Relaxed point defects in InTa7O19 (P-6c2)

Each is one defect in a periodic cell, named by the atoms that it adds and removes. Nearby atoms may have rearranged, and its site needn't be the most stable one. Unless it was free, the lattice is the bulk crystal's, which may come from another functional.

One interstitial C atom (CIn6O114Ta42, charge +2), loosely relaxed in r2SCAN:
163
Lattice="9.2849 5.3606 0 0 10.7213 0 0 0 20.0114" pbc="T T T"
In 6.074 10.769 0.042
In 9.28 15.381 0.014
C 0.008 1.472 0.069
In 3.207 5.433 0.051
O 8.722 7.571 0.945
O 1.63 4.034 1.032
O 5.083 4.828 1.118
O 2.641 7.301 1.14
O 4.794 9.228 1.11
O 2.063 10.017 1.12
O 8.28 10.522 1.077
O 5.565 12.632 1.095
O 7.782 14.382 1.115
O 9.258 5.348 2.566
O 6.202 10.71 2.705
O 3.108 5.345 2.754
O 1.456 1.763 3.001
O 3.788 3.031 3.017
O 6.983 8.419 3.027
O 3.818 11.15 3.038
Ta 1.96 3.73 3.085
Ta 5.089 5.214 3.134
O 0.774 5.83 3.115
O 7.003 5.76 3.061
Ta 2.241 7.137 3.141
O 4.715 7.127 3.07
O 0.782 8.512 3.058
O 9.268 8.947 3.125
Ta 5.114 9.048 3.129
Ta 1.952 10.512 3.093
Ta 5.263 12.469 3.136
Ta 8.485 7.123 3.194
Ta 8.165 10.622 3.175
O 7.786 12.522 3.181
O 6.152 14.255 3.248
Ta 8.135 14.462 3.159
O 3.126 8.9 3.333
O 1.98 3.959 4.969
O 4.797 5.076 5.006
O 2.487 6.915 5.014
O 8.637 6.965 5.012
O 5.177 9.368 5.003
O 7.909 10.423 5.025
O 1.67 10.483 4.98
O 5.518 12.294 5.006
O 8.218 14.767 5.017
O 3.098 8.929 6.704
O 6.19 14.275 6.741
O 9.27 8.921 6.76
O 1.549 1.781 6.947
O 3.841 3.088 6.944
Ta 1.972 3.719 6.875
Ta 5.074 5.211 6.895
Ta 2.25 7.138 6.889
O 4.644 7.14 6.95
O 0.771 8.463 6.942
Ta 5.077 9.082 6.888
Ta 1.967 10.57 6.875
Ta 8.176 10.588 6.92
Ta 5.308 12.496 6.902
Ta 8.174 14.436 6.911
O 0.775 5.805 6.955
O 6.953 5.81 6.957
Ta 8.413 7.142 6.957
O 6.937 8.432 6.988
O 3.848 11.168 6.956
O 7.78 12.505 6.956
O 3.093 5.342 7.294
O 6.191 10.717 7.275
O 9.28 16.074 7.297
O 1.636 3.89 8.892
O 5.081 4.824 8.897
O 2.575 7.338 8.901
O 8.728 7.329 8.927
O 4.745 9.271 8.9
O 1.983 10.178 8.892
O 8.171 10.196 8.913
O 5.661 12.69 8.906
O 7.847 14.619 8.908
Ta 0.005 3.584 10.006
In 3.122 5.368 9.962
Ta 3.11 8.937 10.003
In 0.01 10.683 9.993
In 6.179 10.726 10.008
Ta 6.196 14.29 10.025
O 0.57 1.956 11.087
O 4.541 3.931 11.11
O 7.333 4.827 11.118
O 1.146 4.869 11.075
O 3.644 7.329 11.108
O 1.444 9.283 11.113
O 7.63 9.285 11.118
O 4.239 10.198 11.118
O 6.72 12.689 11.118
O 0.015 0.011 12.756
O 3.108 5.377 12.777
O 6.204 10.724 12.794
O 2.344 3.102 13.017
O 5.469 5.851 13.043
O 8.535 11.205 13.04
Ta 0.871 1.793 13.054
Ta 4.207 3.717 13.112
Ta 1.126 5.238 13.056
Ta 7.334 5.215 13.137
Ta 4.001 7.148 13.107
O 1.517 7.159 13.075
O 7.756 7.158 13.073
O 5.459 8.484 13.099
Ta 1.124 9.084 13.107
Ta 7.329 9.092 13.13
Ta 4.225 10.582 13.13
O 2.342 11.207 13.077
O 4.642 12.515 13.059
Ta 7.053 12.516 13.13
O 8.521 13.855 13.079
O 0.027 3.587 13.159
O 3.11 8.936 13.243
O 6.195 3.592 13.276
O 0.627 1.748 15.03
O 4.144 4.009 15.003
O 1.303 5.015 14.975
O 7.611 5.127 15.04
O 3.792 6.985 15.002
O 1.094 9.434 15
O 4.447 10.478 15.022
O 6.826 12.343 15.01
O 7.441 9.322 15.058
O 6.173 14.273 16.715
Ta 0.776 1.81 16.848
Ta 1.176 5.255 16.81
O 1.579 7.179 16.796
O 3.15 8.953 16.801
O 2.239 3.179 16.944
Ta 4.19 3.723 16.88
Ta 7.33 5.181 16.918
Ta 4.001 7.148 16.878
Ta 1.166 9.132 16.861
Ta 7.292 9.12 16.933
Ta 4.188 10.64 16.9
O 8.573 11.235 16.901
Ta 7.118 12.522 16.883
O 5.491 5.843 16.983
O 7.86 7.171 16.98
O 5.506 8.426 16.989
O 2.242 11.163 16.97
O 4.457 12.54 16.992
O 8.543 13.897 16.958
O 6.17 10.768 17.138
O 3.121 5.381 17.233
O 0.009 3.655 17.342
O 0.01 0.024 17.455
O 4.464 3.906 18.915
O 7.23 4.662 18.894
O 3.732 7.285 18.912
O 1.482 9.033 18.9
O 4.219 10.216 18.9
O 6.654 12.649 18.863
O 1.168 5.38 18.956
O 7.472 9.462 18.996
O 0.616 2.158 19.176
Ta 0.03 4.192 19.85
Ta 3.188 8.869 20.003
Ta 6.096 14.224 20.003

One interstitial C atom (CIn6O114Ta42, charge +4), loosely relaxed in r2SCAN:
163
Lattice="9.2849 5.3606 0 0 10.7213 0 0 0 20.0114" pbc="T T T"
In 3.471 5.628 0.002
Ta 6.182 14.253 0.029
In 9.282 15.478 0.004
C 0.144 2.082 0.087
In 5.882 10.861 0.117
O 0.419 3.323 0.262
O 8.663 6.806 0.891
O 8.159 10.987 0.962
O 5.208 4.903 1.092
O 2.646 7.42 1.087
O 4.704 9.316 1.135
O 1.948 10.12 1.078
O 5.517 12.719 1.145
O 7.838 14.407 1.143
O 2.997 5.257 2.42
O 6.179 10.697 2.733
O 9.265 16.045 2.748
O 9.162 8.96 2.835
O 6.87 8.227 2.903
O 1.407 1.841 3.016
O 0.809 8.479 3.036
O 3.703 11.295 2.994
O 3.797 3.192 3.13
Ta 5.003 5.096 3.148
O 0.825 5.726 3.117
O 6.962 5.676 3.125
O 4.532 7.033 3.051
Ta 2.27 7.144 3.089
Ta 5.129 8.943 3.099
Ta 1.932 10.51 3.117
Ta 8.443 7.092 3.186
Ta 8.15 10.697 3.193
Ta 5.177 12.465 3.172
Ta 8.123 14.481 3.217
Ta 1.852 3.781 3.27
O 3.132 8.94 3.322
O 7.887 12.539 3.287
O 6.156 14.2 3.252
O 1.934 3.961 5.047
O 4.762 5.076 5.019
O 2.462 6.872 4.962
O 8.602 7.054 5.008
O 5.213 9.329 4.952
O 7.958 10.376 5.003
O 1.658 10.512 4.988
O 5.495 12.274 5.017
O 8.234 14.767 5.068
O 3.103 8.903 6.627
O 6.184 14.271 6.742
O 0.014 3.554 6.762
Ta 5.106 5.233 6.919
Ta 2.262 7.11 6.86
O 4.662 7.147 6.935
O 0.797 8.468 6.945
Ta 5.08 9.093 6.857
Ta 1.964 10.531 6.882
O 3.862 11.113 6.944
Ta 5.299 12.489 6.924
Ta 8.184 14.394 6.947
O 1.53 1.75 6.976
O 3.809 3.016 6.994
Ta 1.971 3.683 7.045
O 0.781 5.8 6.989
O 6.958 5.836 6.98
Ta 8.435 7.145 6.986
O 6.967 8.472 6.986
Ta 8.184 10.547 6.96
O 7.796 12.48 6.951
O 3.113 5.326 7.271
O 6.198 10.716 7.282
O 9.277 16.059 7.362
O 5.063 4.811 8.909
O 2.6 7.34 8.873
O 8.732 7.387 8.944
O 4.749 9.244 8.873
O 2.028 10.166 8.887
O 8.214 10.18 8.93
O 5.668 12.673 8.921
O 7.841 14.601 8.928
O 1.646 3.853 8.954
In 3.134 5.383 9.993
Ta 3.136 8.925 9.967
In 0.029 10.692 9.964
In 6.188 10.711 9.994
Ta 6.201 14.274 10.047
Ta 9.268 8.936 10.146
O 0.585 1.894 11.088
O 7.342 4.823 11.129
O 1.191 4.91 11.083
O 3.665 7.303 11.094
O 1.446 9.28 11.085
O 7.564 9.282 11.117
O 4.277 10.194 11.099
O 6.726 12.691 11.142
O 4.562 3.928 11.153
O 3.135 5.386 12.84
O 0.043 10.712 12.803
O 6.206 10.73 12.839
O 0.041 3.575 12.962
O 5.508 5.865 13.003
Ta 1.115 9.011 13.035
O 2.385 11.28 13.043
O 8.525 13.817 13.013
Ta 0.87 1.771 13.098
O 2.333 3.158 13.123
Ta 4.233 3.72 13.14
Ta 1.167 5.196 13.101
Ta 7.352 5.224 13.116
O 1.485 7.112 13.05
Ta 4.06 7.168 13.062
O 7.804 7.167 13.144
O 5.505 8.486 13.13
Ta 4.214 10.592 13.092
O 8.524 11.135 13.08
O 4.675 12.531 13.081
Ta 7.061 12.508 13.149
O 3.118 8.932 13.174
Ta 7.36 9.133 13.18
O 6.22 14.311 13.364
O 1.157 9.386 14.929
O 4.189 4.028 15.048
O 7.598 5.11 15.033
O 3.787 6.989 14.957
O 4.453 10.49 14.989
O 0.634 1.861 15.064
O 1.148 5.031 15.075
O 7.565 9.319 15.111
O 7.04 12.323 15.075
O 1.687 7.146 16.798
Ta 3.954 7.156 16.812
O 3.18 8.983 16.771
Ta 1.214 9.154 16.782
O 6.226 14.237 16.781
Ta 0.814 1.815 16.892
Ta 4.242 3.714 16.905
Ta 1.288 5.223 16.907
Ta 7.323 5.188 16.884
O 5.483 8.417 16.863
Ta 4.244 10.663 16.856
O 2.278 11.189 16.907
Ta 7.2 12.55 16.945
O 8.649 13.792 16.896
O 2.255 3.226 16.999
O 5.506 5.864 16.953
O 7.87 7.156 17.039
Ta 7.231 9.009 16.951
O 6.263 10.78 17.048
O 4.467 12.545 17.004
O 0.02 10.704 17.187
O 3.188 5.376 17.259
O 0.012 3.675 17.501
O 8.734 11.322 17.686
O 1.463 9.104 18.842
O 4.575 3.972 18.912
O 7.379 4.666 18.884
O 3.807 7.417 18.866
O 4.205 10.276 18.865
O 6.617 12.653 18.899
O 7.225 9.443 19.004
O 0.683 1.418 19.134
O 1.502 5.381 19.168
Ta 8.936 10.303 19.449
Ta 3.12 8.954 19.96

One interstitial C atom (CIn6O114Ta42), loosely relaxed in r2SCAN:
163
Lattice="9.2849 5.3606 0 0 10.7213 0 0 0 20.0114" pbc="T T T"
Ta 3.238 8.873 0.015
In 0.109 10.249 0.048
Ta 6.14 14.241 0.006
C 0.078 1.684 0.237
Ta 0.077 3.824 0.241
O 8.115 7.426 0.763
O 1.936 4.102 1.036
O 5.097 4.843 1.131
O 4.85 9.267 1.128
O 8.092 10.509 1.067
O 5.626 12.621 1.108
O 7.853 14.444 1.091
O 2.68 7.286 1.171
O 2.139 10.007 1.178
O 0.06 3.58 2.516
O 0.028 10.704 2.585
O 6.192 10.739 2.842
O 3.172 5.377 2.924
O 3.791 2.995 3.01
O 7.073 5.792 3.046
O 4.86 7.18 3.046
O 1.462 1.777 3.1
Ta 2.032 3.733 3.07
Ta 5.157 5.29 3.105
O 0.783 5.79 3.104
Ta 2.225 7.132 3.132
Ta 8.517 7.154 3.067
O 0.777 8.477 3.063
O 7.084 8.557 3.122
Ta 5.119 9.103 3.147
Ta 1.995 10.529 3.116
Ta 8.167 10.578 3.11
O 3.849 11.148 3.071
Ta 5.317 12.5 3.122
O 7.772 12.508 3.136
Ta 8.163 14.45 3.12
O 6.174 3.571 3.216
O 3.146 8.881 3.344
O 8.657 7.123 4.929
O 1.876 3.943 4.954
O 4.891 5.099 4.997
O 2.482 6.967 5.022
O 5.156 9.367 5.036
O 1.701 10.438 4.999
O 8.051 10.369 4.998
O 5.539 12.357 5.012
O 8.213 14.748 4.997
O 0.008 3.573 6.839
O 3.114 8.933 6.766
O 6.201 14.289 6.791
O 1.553 1.789 6.925
O 3.844 3.094 6.921
Ta 1.982 3.738 6.883
Ta 5.097 5.23 6.884
O 6.985 5.827 6.914
Ta 2.243 7.146 6.895
Ta 8.458 7.149 6.898
Ta 5.103 9.078 6.913
Ta 1.989 10.577 6.887
Ta 8.179 10.585 6.909
Ta 5.322 12.506 6.901
O 7.782 12.509 6.922
Ta 8.181 14.448 6.892
O 0.782 5.814 6.97
O 4.688 7.149 6.974
O 0.77 8.46 6.961
O 6.972 8.453 6.981
O 3.856 11.189 6.971
O 3.112 5.356 7.218
O 0.011 10.721 7.222
O 6.203 10.726 7.24
O 1.679 3.914 8.895
O 5.072 4.84 8.895
O 2.579 7.319 8.904
O 8.759 7.309 8.899
O 4.766 9.291 8.918
O 1.963 10.195 8.897
O 8.168 10.215 8.911
O 5.673 12.687 8.904
O 7.865 14.653 8.9
Ta 6.198 3.585 10.012
In 3.091 5.347 10.018
In 9.279 5.367 10.032
Ta 3.097 8.942 10
Ta 9.283 8.942 10.033
In 6.206 10.723 10.057
O 0.534 1.973 11.12
O 4.54 3.912 11.106
O 1.114 4.826 11.111
O 7.308 4.833 11.117
O 3.631 7.341 11.106
O 1.444 9.276 11.112
O 7.645 9.263 11.115
O 4.193 10.198 11.114
O 6.73 12.708 11.11
O 3.099 5.363 12.725
O 6.184 10.728 12.717
O 9.282 16.078 12.734
O 5.453 5.852 13.047
O 1.507 7.149 13.048
O 4.615 12.511 13.045
Ta 0.836 1.777 13.142
O 2.312 3.11 13.066
Ta 4.192 3.707 13.121
Ta 3.984 7.147 13.101
O 7.749 7.156 13.095
O 5.424 8.489 13.062
Ta 1.112 9.071 13.121
Ta 4.206 10.573 13.132
O 2.324 11.191 13.071
O 8.512 11.166 13.081
Ta 7.049 12.506 13.133
O 8.512 13.834 13.066
Ta 1.135 5.212 13.164
Ta 7.318 5.216 13.156
Ta 7.309 9.11 13.197
O 0.008 3.578 13.287
O 6.178 3.583 13.281
O 3.093 8.928 13.279
O 4.103 4.001 15.006
O 1.398 5.133 15.028
O 7.598 5.098 15.029
O 3.752 6.94 14.99
O 1.071 9.39 15.014
O 7.222 9.354 15.045
O 4.444 10.505 15.014
O 6.823 12.325 15
O 0.632 1.601 15.05
O 3.145 8.965 16.747
O 9.202 8.999 16.729
O 6.159 14.242 16.689
Ta 0.741 1.828 16.922
Ta 4.186 3.744 16.895
Ta 7.305 5.15 16.934
O 5.394 5.744 16.946
Ta 3.91 7.124 16.868
O 7.744 7.101 16.932
O 1.638 7.187 16.916
Ta 1.164 9.156 16.898
Ta 4.177 10.655 16.904
Ta 7.124 12.507 16.887
O 8.523 13.947 16.947
O 2.222 3.17 17.014
Ta 1.121 5.215 16.952
O 5.434 8.353 17.008
Ta 7.224 9.02 17
O 2.23 11.145 16.993
O 8.629 11.367 16.959
O 4.431 12.545 16.988
O 6.167 10.754 17.129
O 3.085 5.36 17.373
O 9.28 5.388 17.503
O 0.241 2.266 18.925
O 4.509 3.856 18.924
O 7.183 4.694 18.885
O 1.025 4.997 18.939
O 3.749 7.286 18.941
O 1.548 9.091 18.931
O 7.568 9.425 18.882
O 4.258 10.205 18.897
O 6.67 12.669 18.855
In 3.208 5.4 19.933
In 6.202 10.749 19.978
